Relaxed structures from a DFT study of Sb on Si's site next to interstitial H in Si (Fd-3m)

They can include metastable forms, forms that only their symmetry keeps from distorting, and reference structures, such as a clean host or a free molecule. Many lattices were held, and may come from another functional. Learned potentials proposed many of the starting structures, and made any amorphous part.

A supercell with the defect (1 H, 1 Sb and 215 Si atoms), relaxed in r2SCAN:
217
Lattice="16.3327 0 0 0 0 16.3327 0 -16.3327 0" pbc="T T T"
Si 6.061 -15.571 0.599
Si 8.928 -2.105 0.599
Si 0.68 -15.652 0.68
Si 11.579 -15.652 0.68
Si 3.39 -12.914 0.675
Si 8.848 -12.92 0.68
Si 14.293 -12.929 0.68
Si 0.676 -10.206 0.68
Si 6.123 -10.205 0.679
Si 11.571 -10.206 0.68
Si 3.396 -7.49 0.68
Si 8.847 -7.486 0.68
Si 14.294 -7.491 0.68
Si 0.676 -4.77 0.68
Si 6.132 -4.775 0.666
Si 11.586 -4.777 0.675
Si 3.391 -2.035 0.666
Si 14.294 -2.044 0.679
Si 4.745 -14.265 2.039
Si 10.234 -14.265 2.03
Si 15.653 -14.29 2.041
Si 2.033 -11.561 2.043
Si 7.486 -11.562 2.041
Si 12.936 -11.563 2.04
Si 15.642 -8.857 2.042
Si 4.762 -8.847 2.04
Si 10.21 -8.846 2.041
Si 2.009 -6.157 2.04
Si 7.484 -6.131 2.043
Si 12.938 -6.133 2.043
Si 4.695 -3.471 1.983
Si 10.235 -3.422 2.039
Si 15.652 -3.405 2.04
Si 2.036 -0.682 2.043
Si 12.938 -0.68 2.041
Sb 7.369 -0.798 2.159
Si 14.294 -15.65 3.405
Si 3.391 -15.638 3.395
Si 0.675 -12.926 3.405
Si 6.126 -12.924 3.401
Si 11.582 -12.917 3.405
Si 3.4 -10.207 3.403
Si 8.849 -10.205 3.405
Si 14.289 -10.211 3.405
Si 0.661 -7.505 3.405
Si 6.121 -7.492 3.406
Si 11.573 -7.492 3.405
Si 3.362 -4.805 3.39
Si 8.861 -4.775 3.396
Si 14.292 -4.766 3.403
Si 0.674 -2.045 3.406
Si 11.576 -2.04 3.401
Si 8.928 -15.571 3.466
Si 5.708 -2.459 3.82
H 4.81 -3.358 4.718
Si 2.034 -14.285 4.765
Si 7.489 -14.265 4.782
Si 12.936 -14.287 4.764
Si 4.763 -11.567 4.765
Si 10.212 -11.563 4.764
Si 15.651 -11.566 4.766
Si 2.039 -8.848 4.766
Si 7.488 -8.847 4.766
Si 12.933 -8.849 4.766
Si 4.765 -6.129 4.763
Si 10.214 -6.132 4.765
Si 15.651 -6.127 4.766
Si 7.544 -3.471 4.832
Si 2.038 -3.402 4.763
Si 12.933 -3.404 4.765
Si 10.235 -0.678 4.782
Si 15.652 -0.679 4.766
Si 4.695 -0.623 4.832
Si 0.676 -15.651 6.131
Si 6.132 -15.638 6.136
Si 11.586 -15.647 6.138
Si 3.402 -12.93 6.126
Si 8.852 -12.914 6.138
Si 14.292 -12.927 6.128
Si 0.68 -10.209 6.127
Si 6.124 -10.207 6.127
Si 11.572 -10.207 6.128
Si 3.405 -7.488 6.123
Si 8.848 -7.49 6.131
Si 14.29 -7.486 6.127
Si 0.678 -4.762 6.123
Si 11.569 -4.765 6.126
Si 8.861 -2.035 6.136
Si 14.292 -2.042 6.127
Si 6.137 -4.805 6.166
Si 3.362 -2.029 6.166
Si 4.763 -14.285 7.493
Si 10.21 -14.289 7.489
Si 15.65 -14.288 7.486
Si 2.041 -11.57 7.487
Si 7.484 -11.562 7.494
Si 12.931 -11.568 7.487
Si 4.762 -8.848 7.488
Si 10.211 -8.849 7.486
Si 15.654 -8.845 7.486
Si 7.488 -6.157 7.518
Si 2.045 -6.121 7.482
Si 12.929 -6.126 7.487
Si 4.765 -3.402 7.49
Si 10.214 -3.404 7.493
Si 15.651 -3.405 7.488
Si 2.009 -0.679 7.518
Si 7.484 -0.683 7.491
Si 12.938 -0.682 7.494
Si 8.847 -15.652 8.847
Si 0.68 -12.931 8.848
Si 11.571 -12.929 8.849
Si 3.4 -10.209 8.847
Si 14.292 -10.207 8.847
Si 0.683 -7.483 8.844
Si 11.569 -7.487 8.848
Si 3.404 -4.762 8.849
Si 14.29 -4.766 8.847
Si 3.396 -15.652 8.851
Si 14.294 -15.652 8.852
Si 6.123 -12.926 8.852
Si 8.847 -10.206 8.852
Si 6.123 -7.505 8.866
Si 8.848 -4.77 8.851
Si 0.661 -2.044 8.866
Si 6.121 -2.046 8.853
Si 11.573 -2.044 8.853
Si 2.041 -14.289 10.21
Si 7.487 -14.29 10.207
Si 12.931 -14.29 10.208
Si 4.762 -11.566 10.209
Si 10.21 -11.568 10.208
Si 15.653 -11.568 10.207
Si 7.485 -8.857 10.218
Si 2.041 -8.845 10.206
Si 12.931 -8.847 10.207
Si 4.762 -6.128 10.209
Si 10.211 -6.126 10.21
Si 15.654 -6.126 10.206
Si 2.039 -3.405 10.209
Si 7.488 -3.405 10.208
Si 12.933 -3.405 10.21
Si 4.762 -0.679 10.208
Si 10.21 -0.68 10.207
Si 15.642 -0.681 10.218
Si 0.676 -15.652 11.566
Si 6.123 -15.651 11.566
Si 11.571 -15.652 11.567
Si 3.4 -12.927 11.568
Si 8.847 -12.929 11.567
Si 14.291 -12.929 11.569
Si 0.68 -10.207 11.568
Si 6.122 -10.211 11.571
Si 11.57 -10.208 11.569
Si 3.4 -7.486 11.57
Si 8.848 -7.491 11.567
Si 14.292 -7.487 11.568
Si 0.68 -4.766 11.57
Si 6.124 -4.766 11.568
Si 11.572 -4.767 11.568
Si 3.4 -2.042 11.568
Si 8.849 -2.044 11.566
Si 14.289 -2.044 11.572
Si 4.763 -14.287 12.924
Si 10.211 -14.288 12.925
Si 15.652 -14.29 12.929
Si 2.041 -11.568 12.929
Si 7.487 -11.563 12.924
Si 12.932 -11.568 12.929
Si 4.762 -8.849 12.927
Si 10.21 -8.847 12.929
Si 15.653 -8.847 12.929
Si 2.04 -6.126 12.931
Si 7.484 -6.133 12.922
Si 12.931 -6.126 12.929
Si 4.762 -3.404 12.928
Si 10.212 -3.403 12.924
Si 15.651 -3.405 12.927
Si 2.033 -0.682 12.922
Si 7.487 -0.68 12.923
Si 12.936 -0.679 12.924
Si 8.848 -15.652 14.281
Si 14.293 -15.652 14.29
Si 3.39 -15.647 14.274
Si 0.678 -12.929 14.29
Si 6.122 -12.917 14.278
Si 11.57 -12.929 14.29
Si 3.399 -10.207 14.288
Si 8.847 -10.206 14.29
Si 14.291 -10.208 14.29
Si 0.679 -7.487 14.292
Si 6.123 -7.492 14.287
Si 11.571 -7.488 14.29
Si 3.402 -4.765 14.291
Si 8.852 -4.777 14.274
Si 14.292 -4.767 14.288
Si 0.675 -2.044 14.287
Si 6.126 -2.04 14.284
Si 11.582 -2.044 14.278
Si 2.039 -14.289 15.65
Si 7.498 -14.265 15.626
Si 12.935 -14.288 15.649
Si 4.763 -11.563 15.648
Si 10.211 -11.565 15.649
Si 2.041 -8.849 15.649
Si 4.763 -6.132 15.646
Si 10.21 -6.128 15.65
Si 15.65 -6.125 15.649
Si 2.034 -3.404 15.646
Si 7.489 -3.422 15.626
Si 12.936 -3.403 15.648
Si 4.745 -0.678 15.626
Si 10.234 -0.669 15.626
Si 15.652 -11.568 15.65
Si 7.487 -8.846 15.65
Si 12.931 -8.847 15.651
Si 15.653 -0.68 15.65
